Relaxed structures from a DFT study of the reaction O-H* + VOCl3 → O-VOCl2* + HCl (first ligand exchange) on α-cristobalite SiO2(101) with 4.9 single silanols per nm²

They can include metastable forms and reference structures, such as a clean host or a free molecule. Learned potentials proposed many of the starting structures, and made any amorphous part.

A slab (Cl3H16O65Si32V), relaxed in r2SCAN+rVV10 with the first 40 atoms held:
117
Lattice="12.8567 0 0 -2.0524 12.6918 0 0 0 25" pbc="T T F"
H 7.08 2.814 6
H 3.353 5.987 6
H -0.375 9.16 6
H 8.755 12.333 6
H 1.73 0.184 6.474
H 10.859 3.357 6.474
H 7.132 6.53 6.474
H 3.405 9.703 6.474
O 5.86 1.102 7.332
O 2.133 4.275 7.332
O 11.262 7.448 7.332
O 7.535 10.621 7.332
Si 6.589 2.542 7.355
Si 2.862 5.715 7.355
Si -0.866 8.888 7.355
Si 8.264 12.061 7.355
Si 2.254 0.295 7.843
O 9.267 0.518 7.774
Si 11.383 3.467 7.843
O 5.539 3.691 7.774
Si 7.656 6.64 7.843
O 1.812 6.864 7.774
Si 3.929 9.813 7.843
O 10.941 10.037 7.774
O 0 2.816 7.898
O 9.129 5.989 7.898
O 5.402 9.162 7.898
O 1.675 12.335 7.898
Si 5.232 0.017 8.345
O 2.383 1.84 8.29
Si 1.505 3.19 8.345
O 11.512 5.013 8.29
Si 10.634 6.363 8.345
O 7.785 8.186 8.29
Si 6.907 9.536 8.345
O 4.058 11.358 8.29
O 7.806 2.577 8.414
O 4.078 5.75 8.414
O 0.351 8.923 8.414
O 9.481 12.096 8.414
Si 9.107 1.719 8.853
O 10.408 2.675 8.864
Si 5.379 4.895 8.856
O 6.682 5.848 8.863
Si 1.649 8.066 8.854
O 2.954 9.019 8.864
Si 10.775 11.236 8.85
O -0.775 12.188 8.865
O 5.235 0.628 9.841
O 1.53 3.819 9.829
O 10.66 7.003 9.823
O 6.959 10.184 9.817
O 10.532 10.652 10.334
O 8.922 1.148 10.355
O 5.197 4.354 10.369
O 1.447 7.508 10.357
O 0.108 2.126 11.248
O 9.241 5.305 11.231
O 5.498 8.483 11.178
Si 6.285 9.897 11.244
Si 4.578 0.38 11.295
Si 0.873 3.554 11.275
Si 10.002 6.734 11.266
O 1.707 11.676 11.275
O -0.156 4.751 11.616
O 8.964 7.92 11.613
O 5.249 11.092 11.576
O 3.61 1.615 11.662
Si 9.413 1.339 11.888
Si 5.678 4.553 11.905
Si 1.928 7.695 11.893
Si 11.046 10.821 11.859
O -0.347 10.167 12.006
O 10.884 0.73 12.122
O 7.15 3.943 12.137
O 3.413 7.098 12.092
O 9.507 2.896 12.295
O 5.786 6.115 12.323
Si 4.95 7.493 12.347
O 2.035 9.251 12.323
O -1.662 12.38 12.255
O 5.763 0.35 12.402
Si 12.439 1.079 12.377
O 2.033 3.584 12.401
Si 8.702 4.291 12.384
O 11.168 6.76 12.387
O 7.421 9.911 12.389
Si 1.161 10.612 12.378
Si 5.055 12.222 12.713
O 8.364 0.528 12.823
Si 3.368 2.758 12.789
O 4.634 3.761 12.849
Si -0.378 5.887 12.752
O 0.903 6.872 12.835
Si 8.74 9.046 12.76
O 10.009 10.045 12.83
O -0.196 1.747 13.845
O 8.93 4.995 13.836
O 5.126 8.294 13.765
O 1.259 11.336 13.818
H 4.999 10.391 14.011
O 4.878 11.354 14.121
H 0.69 1.659 14.22
O 3.024 2.109 14.235
H 9.828 4.937 14.192
O -0.739 5.185 14.176
H 5.97 8.191 14.225
O 8.395 8.333 14.179
H 8.736 7.445 14.329
H -0.316 4.345 14.383
H 3.667 1.514 14.637
H 1.714 10.925 14.563
Cl 6.154 1.036 15.506
O 3.023 10.826 15.985
V 4.327 11.659 16.246
Cl 6.038 10.318 16.487
Cl 4.148 12.18 18.333

A slab (Cl3H16O65Si32V), relaxed in r2SCAN+rVV10 with the first 40 atoms held:
117
Lattice="12.8567 0 0 -2.0524 12.6918 0 0 0 25" pbc="T T F"
H 7.08 2.814 6
H 3.353 5.987 6
H -0.375 9.16 6
H 8.755 12.333 6
H 1.73 0.184 6.474
H 10.859 3.357 6.474
H 7.132 6.53 6.474
H 3.405 9.703 6.474
O 5.86 1.102 7.332
O 2.133 4.275 7.332
O 11.262 7.448 7.332
O 7.535 10.621 7.332
Si 6.589 2.542 7.355
Si 2.862 5.715 7.355
Si -0.866 8.888 7.355
Si 8.264 12.061 7.355
Si 2.254 0.295 7.843
O 9.267 0.518 7.774
Si 11.383 3.467 7.843
O 5.539 3.691 7.774
Si 7.656 6.64 7.843
O 1.812 6.864 7.774
Si 3.929 9.813 7.843
O 10.941 10.037 7.774
O 0 2.816 7.898
O 9.129 5.989 7.898
O 5.402 9.162 7.898
O 1.675 12.335 7.898
Si 5.232 0.017 8.345
O 2.383 1.84 8.29
Si 1.505 3.19 8.345
O 11.512 5.013 8.29
Si 10.634 6.363 8.345
O 7.785 8.186 8.29
Si 6.907 9.536 8.345
O 4.058 11.358 8.29
O 7.806 2.577 8.414
O 4.078 5.75 8.414
O 0.351 8.923 8.414
O 9.481 12.096 8.414
Si 9.102 1.719 8.852
O 10.407 2.671 8.865
Si 5.38 4.893 8.851
O 6.68 5.851 8.862
Si 1.65 8.063 8.85
O 2.949 9.024 8.864
Si 10.781 11.237 8.851
O -0.774 12.193 8.864
O 5.224 0.659 9.827
O 1.527 3.821 9.828
O 10.652 7.008 9.824
O 6.939 10.189 9.817
O 8.875 1.146 10.345
O 1.467 7.472 10.342
O 10.607 10.643 10.345
O 5.209 4.322 10.35
O 5.453 8.553 11.224
Si 4.581 0.478 11.29
O 0.031 2.223 11.276
Si 0.858 3.613 11.279
O 9.227 5.353 11.268
Si 9.997 6.777 11.277
Si 6.256 9.958 11.254
O 1.74 11.75 11.33
O 3.587 1.692 11.642
O -0.141 4.845 11.588
O 8.979 7.988 11.611
O 5.246 11.177 11.572
Si 9.388 1.343 11.869
Si 5.696 4.565 11.878
Si 1.953 7.693 11.871
Si 11.06 10.89 11.88
O 10.855 0.707 12.044
O 7.158 3.938 12.139
O 3.426 7.095 12.126
O 9.524 2.907 12.246
O 5.828 6.138 12.218
O 2.068 9.274 12.196
O -0.323 10.283 12.163
O -1.668 12.461 12.204
O 5.766 0.488 12.39
Si 12.382 1.127 12.36
O 2.015 3.637 12.407
Si 8.709 4.294 12.39
O 11.163 6.817 12.399
Si 4.969 7.495 12.359
O 7.408 9.966 12.389
Si 1.225 10.628 12.367
Si 5.016 12.285 12.732
O 8.354 0.564 12.847
Si 3.36 2.825 12.792
O 4.63 3.827 12.837
Si -0.374 5.95 12.751
O 0.904 6.94 12.84
Si 8.738 9.117 12.75
O 10.003 10.122 12.832
O 12.563 1.766 13.839
O 5.187 8.174 13.825
O 8.94 4.942 13.864
O 1.514 11.208 13.901
H 2.451 11.391 14.106
O 4.602 11.539 14.122
O 3.064 2.183 14.242
H 9.843 4.897 14.205
O -0.723 5.227 14.165
H 6.082 8.115 14.184
O 8.383 8.422 14.177
H 5.001 10.685 14.322
H 0.286 1.278 14.438
H -0.243 4.425 14.396
H 8.864 7.628 14.43
H 3.731 1.691 14.729
O -0.745 12.255 15.01
Cl -0.086 9.244 15.314
V 0.272 11.344 15.775
Cl 2.085 12.481 16.352
Cl -0.557 11.307 17.768

A slab (Cl3H16O65Si32V), relaxed in r2SCAN+rVV10 with the first 40 atoms held:
117
Lattice="12.8567 0 0 -2.0524 12.6918 0 0 0 25" pbc="T T F"
H 7.08 2.814 6
H 3.353 5.987 6
H -0.375 9.16 6
H 8.755 12.333 6
H 1.73 0.184 6.474
H 10.859 3.357 6.474
H 7.132 6.53 6.474
H 3.405 9.703 6.474
O 5.86 1.102 7.332
O 2.133 4.275 7.332
O 11.262 7.448 7.332
O 7.535 10.621 7.332
Si 6.589 2.542 7.355
Si 2.862 5.715 7.355
Si -0.866 8.888 7.355
Si 8.264 12.061 7.355
Si 2.254 0.295 7.843
O 9.267 0.518 7.774
Si 11.383 3.467 7.843
O 5.539 3.691 7.774
Si 7.656 6.64 7.843
O 1.812 6.864 7.774
Si 3.929 9.813 7.843
O 10.941 10.037 7.774
O 0 2.816 7.898
O 9.129 5.989 7.898
O 5.402 9.162 7.898
O 1.675 12.335 7.898
Si 5.232 0.017 8.345
O 2.383 1.84 8.29
Si 1.505 3.19 8.345
O 11.512 5.013 8.29
Si 10.634 6.363 8.345
O 7.785 8.186 8.29
Si 6.907 9.536 8.345
O 4.058 11.358 8.29
O 7.806 2.577 8.414
O 4.078 5.75 8.414
O 0.351 8.923 8.414
O 9.481 12.096 8.414
Si 1.65 8.063 8.849
Si 9.105 1.719 8.855
O 10.407 2.674 8.863
Si 5.378 4.893 8.854
O 6.68 5.849 8.863
O 2.95 9.023 8.864
Si 10.783 11.237 8.854
O -0.775 12.196 8.863
O 5.219 0.676 9.818
O 1.52 3.841 9.818
O 10.649 7.009 9.822
O 6.927 10.182 9.821
O 1.461 7.462 10.336
O 8.912 1.15 10.356
O 5.193 4.325 10.355
O 10.625 10.648 10.352
O 0.031 2.221 11.245
O 5.432 8.558 11.242
Si 4.553 0.477 11.27
Si 0.833 3.627 11.257
O 9.177 5.375 11.253
Si 9.968 6.789 11.264
Si 6.239 9.962 11.258
O 1.708 11.752 11.277
O 3.553 1.688 11.627
O -0.174 4.85 11.571
O 8.961 8.01 11.584
O 5.235 11.188 11.57
Si 9.38 1.374 11.894
Si 5.657 4.563 11.891
Si 1.926 7.702 11.869
Si 11.058 10.902 11.895
O 3.395 7.103 12.147
O 10.849 0.77 12.15
O 7.123 3.949 12.16
O 5.784 6.135 12.237
O 2.044 9.284 12.171
O -0.33 10.304 12.22
O -1.683 12.478 12.204
O 9.492 2.943 12.254
O 5.738 0.493 12.37
Si 12.397 1.159 12.374
O 1.988 3.66 12.387
Si 8.671 4.326 12.389
O 11.125 6.817 12.396
Si 4.939 7.502 12.377
O 7.392 9.978 12.393
Si 1.229 10.654 12.367
Si -0.406 5.953 12.738
Si 8.722 9.124 12.74
Si 4.993 12.303 12.721
O 8.326 0.588 12.844
Si 3.314 2.818 12.774
O 4.594 3.806 12.844
O 0.863 6.955 12.83
O 9.984 10.134 12.828
O -0.219 1.817 13.842
O 5.161 8.18 13.841
O 8.912 4.997 13.853
O 1.617 11.262 13.851
H 2.585 11.354 13.976
O -0.752 5.22 14.148
O 4.561 11.565 14.112
H 0.669 1.722 14.212
O 2.929 2.162 14.202
H 9.815 4.944 14.194
H 6.059 8.133 14.195
O 8.38 8.398 14.155
H -0.317 4.384 14.344
H 8.79 7.547 14.339
H 4.96 10.719 14.344
H 3.512 1.574 14.698
Cl -0.939 11.538 15.337
O 3.9 0.106 15.976
Cl 2.353 9.715 16.216
V 1.056 11.456 16.179
Cl 0.531 11.518 18.26

A slab (Cl3H16O65Si32V), relaxed in r2SCAN+rVV10 with the first 40 atoms held:
117
Lattice="12.8567 0 0 -2.0524 12.6918 0 0 0 25" pbc="T T F"
H 7.08 2.814 6
H 3.353 5.987 6
H -0.375 9.16 6
H 8.755 12.333 6
H 1.73 0.184 6.474
H 10.859 3.357 6.474
H 7.132 6.53 6.474
H 3.405 9.703 6.474
O 5.86 1.102 7.332
O 2.133 4.275 7.332
O 11.262 7.448 7.332
O 7.535 10.621 7.332
Si 6.589 2.542 7.355
Si 2.862 5.715 7.355
Si -0.866 8.888 7.355
Si 8.264 12.061 7.355
Si 2.254 0.294 7.843
O 9.266 0.518 7.774
Si 11.383 3.467 7.843
O 5.539 3.691 7.774
Si 7.656 6.64 7.843
O 1.812 6.864 7.774
Si 3.929 9.813 7.843
O 10.942 10.037 7.774
O 0 2.816 7.898
O 9.129 5.989 7.898
O 5.402 9.162 7.898
O 1.675 12.335 7.898
Si 5.232 0.017 8.345
O 2.383 1.84 8.29
Si 1.505 3.19 8.345
O 11.512 5.013 8.29
Si 10.634 6.363 8.345
O 7.785 8.186 8.29
Si 6.907 9.536 8.345
O 4.058 11.358 8.29
O 7.806 2.577 8.414
O 4.078 5.75 8.414
O 0.351 8.923 8.414
O 9.48 12.096 8.414
Si 9.107 1.719 8.853
O 10.408 2.675 8.865
Si 5.379 4.894 8.854
O 6.681 5.849 8.863
Si 1.65 8.065 8.853
O 2.952 9.022 8.864
Si 10.775 11.236 8.85
O -0.775 12.189 8.865
O 5.228 0.637 9.836
O 1.531 3.82 9.829
O 10.667 7.004 9.823
O 6.937 10.197 9.816
O 10.538 10.649 10.334
O 8.925 1.145 10.354
O 5.202 4.338 10.361
O 1.462 7.494 10.352
O 9.261 5.297 11.231
O 5.514 8.478 11.176
Si 4.584 0.397 11.296
O 0.129 2.123 11.258
Si 0.885 3.555 11.281
Si 10.016 6.729 11.268
Si 6.29 9.897 11.255
O 1.715 11.693 11.293
O -0.147 4.75 11.626
O 8.975 7.911 11.617
O 5.246 11.069 11.645
O 3.615 1.627 11.673
Si 9.435 1.334 11.881
Si 5.701 4.541 11.891
Si 1.952 7.685 11.885
Si 11.063 10.812 11.856
O -0.328 10.157 11.998
O 10.905 0.718 12.102
O 7.171 3.922 12.117
O 3.436 7.089 12.096
O 9.534 2.889 12.291
O 5.82 6.104 12.289
Si 4.978 7.477 12.342
O 2.058 9.246 12.294
O -1.641 12.37 12.255
O 5.788 0.375 12.379
Si 12.455 1.067 12.378
O 2.047 3.595 12.403
Si 8.719 4.279 12.379
O 11.183 6.763 12.386
O 7.448 9.916 12.377
Si 1.18 10.602 12.369
Si 5.065 12.246 12.734
O 8.393 0.524 12.825
Si 3.383 2.774 12.799
O 4.657 3.768 12.849
Si -0.361 5.893 12.757
O 0.923 6.873 12.833
Si 8.756 9.043 12.756
O 10.035 10.03 12.831
O 8.934 4.981 13.833
O 5.178 8.248 13.768
O 1.315 11.291 13.829
O -0.194 1.721 13.852
H 4.845 10.484 14.118
H 0.682 1.624 14.245
H 9.826 4.915 14.201
O -0.726 5.212 14.189
H 6.054 8.175 14.173
O 8.388 8.343 14.176
O 4.849 11.456 14.192
O 3.05 2.145 14.254
H -0.255 4.413 14.446
H 8.755 7.471 14.357
H 1.595 10.736 14.568
H 3.761 1.696 14.726
Cl 6.204 1.316 15.295
Cl 3.282 9.954 16.004
V 4.185 11.988 16.205
O 5.578 11.799 16.862
Cl 2.9 12.542 17.859

A slab (H16O64Si32), relaxed in r2SCAN+rVV10 with the first 40 atoms held:
112
Lattice="12.8567 0 0 -2.0524 12.6918 0 0 0 25" pbc="T T F"
H 7.08 2.814 6
H 3.353 5.987 6
H -0.375 9.16 6
H 8.755 12.333 6
H 1.73 0.184 6.474
H 10.859 3.357 6.474
H 7.132 6.53 6.474
H 3.405 9.703 6.474
O 5.86 1.102 7.332
O 2.133 4.275 7.332
O 11.262 7.448 7.332
O 7.535 10.621 7.332
Si 6.589 2.542 7.355
Si 2.862 5.715 7.355
Si -0.866 8.888 7.355
Si 8.264 12.061 7.355
Si 2.254 0.294 7.843
O 9.266 0.518 7.774
Si 11.383 3.467 7.843
O 5.539 3.691 7.774
Si 7.656 6.64 7.843
O 1.812 6.864 7.774
Si 3.929 9.813 7.843
O 10.942 10.037 7.774
O 0 2.816 7.898
O 9.129 5.989 7.898
O 5.402 9.162 7.898
O 1.675 12.335 7.898
Si 5.232 0.017 8.345
O 2.383 1.84 8.29
Si 1.505 3.19 8.345
O 11.512 5.013 8.29
Si 10.634 6.363 8.345
O 7.785 8.186 8.29
Si 6.907 9.536 8.345
O 4.058 11.358 8.29
O 7.806 2.577 8.414
O 4.078 5.75 8.414
O 0.351 8.923 8.414
O 9.48 12.096 8.414
Si 9.104 1.718 8.853
O 10.408 2.671 8.864
Si 5.377 4.893 8.851
O 6.68 5.847 8.865
Si 1.649 8.066 8.854
O 2.953 9.019 8.864
Si 10.78 11.24 8.85
O -0.773 12.193 8.864
O 5.258 0.652 9.826
O 1.549 3.82 9.83
O 10.641 6.997 9.829
O 6.942 10.164 9.828
O 8.9 1.137 10.347
O 5.178 4.324 10.35
O 1.438 7.508 10.356
O 10.582 10.685 10.352
O 0.095 2.131 11.214
Si 4.617 0.382 11.274
Si 0.881 3.546 11.268
O 9.242 5.33 11.293
Si 10.01 6.757 11.295
O 5.479 8.522 11.271
Si 6.295 9.923 11.281
O 1.792 11.65 11.258
O 3.573 1.567 11.625
O -0.133 4.747 11.619
O 5.283 11.139 11.604
O 8.999 7.961 11.654
Si 9.408 1.331 11.873
Si 5.69 4.522 11.873
Si 1.948 7.666 11.886
Si 11.093 10.865 11.876
O 3.425 7.041 12.049
O 10.882 0.701 12.061
O 7.153 3.883 12.074
O -0.292 10.232 12.059
Si 12.414 1.097 12.344
O 9.535 2.893 12.255
O 5.799 6.078 12.282
O 2.072 9.222 12.325
O -1.624 12.428 12.293
O 5.782 0.414 12.393
O 2.034 3.522 12.408
Si 8.689 4.266 12.389
O 11.205 6.767 12.383
Si 4.955 7.45 12.372
O 7.452 9.922 12.403
Si 1.245 10.603 12.373
Si 3.393 2.716 12.746
O 8.383 0.545 12.848
O 4.643 3.729 12.83
Si -0.358 5.878 12.761
O 0.927 6.86 12.844
Si 8.792 9.096 12.801
O 10.057 10.101 12.841
Si 5.056 12.25 12.763
O -0.289 1.819 13.804
O 8.791 4.88 13.883
O 5.198 8.033 13.869
O 1.507 11.236 13.856
H 5.023 8.963 14.049
H 1.184 12.128 14.026
O 3.191 1.945 14.178
H -0.489 4.213 14.242
H 9.661 5.12 14.221
O -0.684 5.155 14.179
O 4.808 11.5 14.186
H 0.544 1.674 14.263
O 8.657 8.46 14.277
H 3.881 11.444 14.446
H 7.861 7.956 14.468
H 3.665 2.297 14.935

A slab (Cl2H15O65Si32V), relaxed in r2SCAN+rVV10 with the first 40 atoms held:
115
Lattice="12.8567 0 0 -2.0524 12.6918 0 0 0 25" pbc="T T F"
H 7.08 2.814 6
H 3.353 5.987 6
H -0.375 9.16 6
H 8.755 12.333 6
H 1.73 0.184 6.474
H 10.859 3.357 6.474
H 7.132 6.53 6.474
H 3.405 9.703 6.474
O 5.86 1.102 7.332
O 2.133 4.275 7.332
O 11.262 7.448 7.332
O 7.535 10.621 7.332
Si 6.589 2.542 7.355
Si 2.862 5.715 7.355
Si -0.866 8.888 7.355
Si 8.264 12.061 7.355
Si 2.254 0.295 7.843
O 9.267 0.518 7.774
Si 11.383 3.467 7.843
O 5.539 3.691 7.774
Si 7.656 6.64 7.843
O 1.812 6.864 7.774
Si 3.929 9.813 7.843
O 10.941 10.037 7.774
O 0 2.816 7.898
O 9.129 5.989 7.898
O 5.402 9.162 7.898
O 1.675 12.335 7.898
Si 5.232 0.017 8.345
O 2.383 1.84 8.29
Si 1.505 3.19 8.345
O 11.512 5.013 8.29
Si 10.634 6.363 8.345
O 7.785 8.186 8.29
Si 6.907 9.536 8.345
O 4.058 11.358 8.29
O 7.806 2.577 8.414
O 4.078 5.75 8.414
O 0.351 8.923 8.414
O 9.481 12.096 8.414
Si 9.11 1.722 8.848
Si 10.776 11.237 8.849
O 10.409 2.679 8.863
Si 5.378 4.891 8.853
O 6.679 5.849 8.862
Si 1.649 8.063 8.854
O 2.951 9.021 8.864
O -0.773 12.187 8.866
O 5.237 0.637 9.837
O 1.542 3.834 9.821
O 10.677 7.017 9.816
O 6.902 10.17 9.833
O 5.201 4.301 10.346
O 1.453 7.483 10.349
O 10.534 10.66 10.337
O 8.95 1.153 10.352
O 0.161 2.118 11.233
O 9.212 5.345 11.197
Si 4.598 0.411 11.3
Si 0.895 3.562 11.268
Si 10.006 6.756 11.253
O 5.479 8.527 11.303
Si 6.282 9.928 11.302
O 1.772 11.683 11.319
O -0.16 4.737 11.607
O 8.987 7.956 11.596
O 3.595 1.621 11.655
O 5.284 11.147 11.683
Si 9.469 1.391 11.868
Si 5.699 4.521 11.873
Si 1.942 7.658 11.884
Si 11.071 10.824 11.854
O -0.319 10.165 11.973
O 10.928 0.76 12.121
O 7.174 3.905 12.107
O 3.416 7.044 12.092
O 9.582 2.956 12.238
O 5.818 6.089 12.227
Si 8.712 4.312 12.346
O 2.046 9.217 12.296
O -1.63 12.379 12.261
O 5.797 0.452 12.392
Si 12.486 1.088 12.374
O 2.054 3.613 12.393
O 11.164 6.749 12.381
Si 4.95 7.442 12.394
O 7.469 9.95 12.396
Si 1.192 10.585 12.359
Si -0.382 5.872 12.744
Si 5.092 12.341 12.745
O 8.408 0.637 12.828
Si 3.376 2.767 12.787
O 4.662 3.746 12.84
O 0.898 6.857 12.829
Si 8.771 9.063 12.76
O 10.054 10.047 12.844
O -0.136 1.767 13.835
O 8.927 5.015 13.803
O 1.316 11.284 13.818
O 5.083 8.042 13.891
H 0.767 1.722 14.182
O 3.017 2.12 14.227
H 9.827 4.965 14.157
O -0.745 5.164 14.165
H 5.971 8.183 14.238
O 8.438 8.33 14.171
H -0.358 4.299 14.341
H 8.71 7.41 14.268
O 4.912 11.702 14.254
H 1.261 10.736 14.606
H 3.659 1.539 14.661
O 5.088 0.477 15.519
V 4.076 12.01 15.74
Cl 3.048 10.246 16.43
Cl 5.486 12.655 17.213

A slab (Cl2H15O65Si32V), relaxed in r2SCAN+rVV10 with the first 40 atoms held:
115
Lattice="12.8567 0 0 -2.0524 12.6918 0 0 0 25" pbc="T T F"
H 7.08 2.814 6
H 3.353 5.987 6
H -0.375 9.16 6
H 8.755 12.333 6
H 1.73 0.184 6.474
H 10.859 3.357 6.474
H 7.132 6.53 6.474
H 3.405 9.703 6.474
O 5.86 1.102 7.332
O 2.133 4.275 7.332
O 11.262 7.448 7.332
O 7.535 10.621 7.332
Si 6.589 2.542 7.355
Si 2.862 5.715 7.355
Si -0.866 8.888 7.355
Si 8.264 12.061 7.355
Si 2.254 0.295 7.843
O 9.267 0.518 7.774
Si 11.383 3.467 7.843
O 5.539 3.691 7.774
Si 7.656 6.64 7.843
O 1.812 6.864 7.774
Si 3.929 9.813 7.843
O 10.941 10.037 7.774
O 0 2.816 7.898
O 9.129 5.989 7.898
O 5.402 9.162 7.898
O 1.675 12.335 7.898
Si 5.232 0.017 8.345
O 2.383 1.84 8.29
Si 1.505 3.19 8.345
O 11.512 5.013 8.29
Si 10.634 6.363 8.345
O 7.785 8.186 8.29
Si 6.907 9.536 8.345
O 4.058 11.358 8.29
O 7.806 2.577 8.414
O 4.078 5.75 8.414
O 0.351 8.923 8.414
O 9.481 12.096 8.414
Si 1.65 8.064 8.85
Si 10.775 11.238 8.849
Si 9.107 1.719 8.854
O 10.408 2.676 8.862
Si 5.379 4.893 8.854
O 6.68 5.849 8.863
O 2.95 9.023 8.866
O -0.772 12.186 8.866
O 5.231 0.632 9.842
O 1.526 3.833 9.82
O 10.669 7.011 9.819
O 6.933 10.182 9.821
O 1.461 7.475 10.344
O 10.537 10.666 10.34
O 8.934 1.149 10.355
O 5.195 4.329 10.357
O 0.13 2.13 11.248
O 9.227 5.328 11.217
O 5.464 8.524 11.223
Si 4.61 0.425 11.316
Si 0.872 3.57 11.266
Si 10 6.75 11.257
Si 6.263 9.935 11.262
O 1.738 11.711 11.327
O -0.17 4.757 11.604
O 8.971 7.945 11.594
O 5.255 11.145 11.604
O 3.611 1.64 11.673
Si 9.419 1.358 11.89
Si 5.689 4.55 11.885
Si 1.941 7.666 11.877
Si 11.037 10.839 11.868
O -0.348 10.186 12.017
O 10.895 0.748 12.129
O 7.158 3.931 12.122
O 3.419 7.076 12.117
O 2.045 9.239 12.25
O 9.536 2.923 12.27
O 5.814 6.118 12.255
Si 1.175 10.585 12.329
O -1.657 12.392 12.279
O 5.783 0.417 12.423
Si 12.445 1.099 12.385
O 2.041 3.63 12.377
Si 8.705 4.301 12.367
O 11.161 6.769 12.384
Si 4.959 7.482 12.364
O 7.425 9.932 12.386
Si -0.387 5.89 12.745
Si 8.735 9.058 12.75
O 8.37 0.579 12.834
Si 3.365 2.797 12.788
O 4.642 3.787 12.85
O 0.895 6.876 12.824
O 10.011 10.052 12.837
Si 5.062 12.252 12.779
O -0.181 1.78 13.846
O 8.924 5.012 13.819
O 5.153 8.184 13.823
O 1.301 11.163 13.857
H 0.719 1.746 14.198
O 2.976 2.177 14.232
H 9.819 4.949 14.181
O -0.743 5.186 14.168
H 6.048 8.152 14.189
O 8.388 8.325 14.16
O 4.846 11.531 14.209
H 8.717 7.428 14.287
H 4.94 10.574 14.259
H -0.348 4.327 14.354
H 3.608 1.652 14.744
V 1.547 11.482 15.538
O 4.29 0.197 15.706
Cl 2.744 9.956 16.438
Cl -0.377 11.58 16.473

A slab (Cl2H15O65Si32V), relaxed in r2SCAN+rVV10 with the first 40 atoms held:
115
Lattice="12.8567 0 0 -2.0524 12.6918 0 0 0 25" pbc="T T F"
H 7.08 2.814 6
H 3.353 5.987 6
H -0.375 9.16 6
H 8.755 12.333 6
H 1.73 0.184 6.474
H 10.859 3.357 6.474
H 7.132 6.53 6.474
H 3.405 9.703 6.474
O 5.86 1.102 7.332
O 2.133 4.275 7.332
O 11.262 7.448 7.332
O 7.535 10.621 7.332
Si 6.589 2.542 7.355
Si 2.862 5.715 7.355
Si -0.866 8.888 7.355
Si 8.264 12.061 7.355
Si 2.254 0.295 7.843
O 9.267 0.518 7.774
Si 11.383 3.467 7.843
O 5.539 3.691 7.774
Si 7.656 6.64 7.843
O 1.812 6.864 7.774
Si 3.929 9.813 7.843
O 10.941 10.037 7.774
O 0 2.816 7.898
O 9.129 5.989 7.898
O 5.402 9.162 7.898
O 1.675 12.335 7.898
Si 5.232 0.017 8.345
O 2.383 1.84 8.29
Si 1.505 3.19 8.345
O 11.512 5.013 8.29
Si 10.634 6.363 8.345
O 7.785 8.186 8.29
Si 6.907 9.536 8.345
O 4.058 11.358 8.29
O 7.806 2.577 8.414
O 4.078 5.75 8.414
O 0.351 8.923 8.414
O 9.481 12.096 8.414
Si 9.109 1.722 8.847
Si 10.776 11.238 8.85
O 10.409 2.677 8.863
Si 5.378 4.891 8.853
O 6.679 5.848 8.863
Si 1.649 8.064 8.857
O 2.952 9.021 8.864
O -0.773 12.187 8.866
O 5.253 0.638 9.834
O 1.544 3.82 9.829
O 10.674 7.015 9.817
O 6.9 10.169 9.833
O 8.939 1.149 10.348
O 5.201 4.299 10.345
O 10.524 10.679 10.343
O 1.455 7.493 10.355
O 0.15 2.101 11.233
O 9.221 5.333 11.198
Si 4.604 0.392 11.286
Si 0.894 3.541 11.274
Si 10.009 6.747 11.255
O 5.492 8.512 11.303
Si 6.284 9.92 11.303
O 1.777 11.664 11.292
O 3.589 1.596 11.632
O -0.15 4.721 11.621
O 8.987 7.943 11.604
O 5.279 11.132 11.69
Si 9.456 1.377 11.865
Si 5.701 4.511 11.872
Si 1.943 7.664 11.893
Si 11.068 10.823 11.858
O -0.318 10.175 11.953
O 10.914 0.734 12.105
O 7.177 3.898 12.104
O 3.417 7.047 12.093
O 9.582 2.94 12.24
O 5.81 6.075 12.239
Si 8.717 4.3 12.347
O 2.046 9.221 12.312
O -1.63 12.376 12.3
O 5.784 0.432 12.396
Si 12.464 1.078 12.374
O 2.047 3.561 12.409
O 11.171 6.74 12.377
Si 4.952 7.436 12.4
O 7.474 9.946 12.394
Si 1.191 10.584 12.359
Si -0.377 5.866 12.749
O 8.395 0.627 12.825
Si 3.388 2.734 12.775
O 4.665 3.719 12.833
O 0.903 6.848 12.83
Si 8.772 9.056 12.763
O 10.057 10.037 12.843
Si 5.082 12.322 12.755
O -0.193 1.778 13.834
O 8.929 5.001 13.804
O 5.087 8.038 13.894
O 1.319 11.176 13.864
H 0.949 12.041 14.058
H 0.694 1.736 14.213
O 3.072 2.037 14.208
H 9.829 4.959 14.158
O -0.745 5.16 14.17
H 5.974 8.185 14.243
O 8.433 8.331 14.176
H -0.384 4.282 14.334
H 8.717 7.417 14.287
O 4.902 11.694 14.263
H 3.8 1.659 14.726
O 5.032 0.446 15.511
V 4.078 12.029 15.755
Cl 3.182 10.27 16.561
Cl 7.553 0.129 17.144
